Crystal record: Rh2CdGa3 (Fmmm)

This crystal was derived from RhIn2 (I4/mcm; itself a constructed crystal) by replacing 25% of the In by Cd in an ordered pattern, then replacing In by Ga.

How was it computed?
Our DFT code relaxed the cell in r2SCAN, with our DFT code's soft PAW datasets, plane waves to 500 eV, Gaussian smearing of 0.1 eV. A copy was also relaxed with the hybrid HSE06 (our DFT code) and PBEsol (our DFT code).

Computing times, on virtual CPUs of a shared AMD EPYC server
Method | k-points | One run
r2SCAN (our DFT code) | 9×9×9 | 63 s on 1 CPU
PBEsol (our DFT code) | 9×9×9 | 48 s on 1 CPU
TPSS (VASP) | 9×9×9 | not given
mBEEF (VASP) | 9×9×9 | not given
HSE06 (our DFT code) | 7×7×7 | 41 s on 6 CPUs
PBEsol+DMFT (w2dynamics) | 8×8×8 | not given
One run is the wall time to compute the 6-atom cell from scratch, at fixed geometry with those k-points, plus any analysis of its bands, orbitals and charges, which differs between methods. DMFT's k-points and times are for primitive cells, which can have fewer atoms, and one run covers its bands and all the iterations of its loop.

A machine-learned potential finds that this structure, once disturbed, distorts and gains at least 13 meV per atom. HSE06 tends to make a metal's bands too wide and its moments too large, so a GGA is often nearer to measurement. The density of states is a broadened average over interpolated bands, and can be 20% or more from the value at the Fermi level itself.

Where are the atoms?
data_Rh2CdGa3
_symmetry_space_group_name_H-M 'Fmmm'
_symmetry_Int_Tables_number 69
_cell_length_a 5.679
_cell_length_b 8.342
_cell_length_c 9.049
_cell_angle_alpha 90
_cell_angle_beta 90
_cell_angle_gamma 90
loop_
_atom_site_label
_atom_site_fract_x
_atom_site_fract_y
_atom_site_fract_z
Rh1 0.25 0 0.25
Cd1 0 0 0.5
Ga1 0 0 0
Ga2 0 0.25 0.25

What is known of its stability?
At 0 K, r2SCAN finds no imaginary vibration at the zone centre, though the machine-learned potential PET-MAD-S 1.6 finds it unstable, with imaginary vibration at the zone centre (down to 44i cm⁻¹).

What does the calculation predict?
Property | r2SCAN | HSE06 | PBEsol
Formation energy (eV/atom) | −0.449 | −0.571 | −0.408
Volume per atom (Å³) | 17.86 | 17.90 | 17.62
Bulk modulus (GPa) | n/a | 123 | 125
Density of states at E_F (states/eV per atom) | 0.42 | 0.36 | 0.46
Shear modulus (GPa) | n/a | 52 | 52
Debye temperature from elasticity (K) | n/a | 323 | 322

It has no band gap in r2SCAN, and the states at the Fermi level are mainly Ga p and Rh d. It has none in HSE06 either. Dynamical mean-field theory (PBEsol+DMFT in w2dynamics; U = 4.5 eV and J = 0.67 eV on Rh d) describes the paramagnet at 600 K. Such results depend on U and J. The paramagnet is a Fermi liquid. It has a mass enhancement of 1.1 and no large unscreened d moment.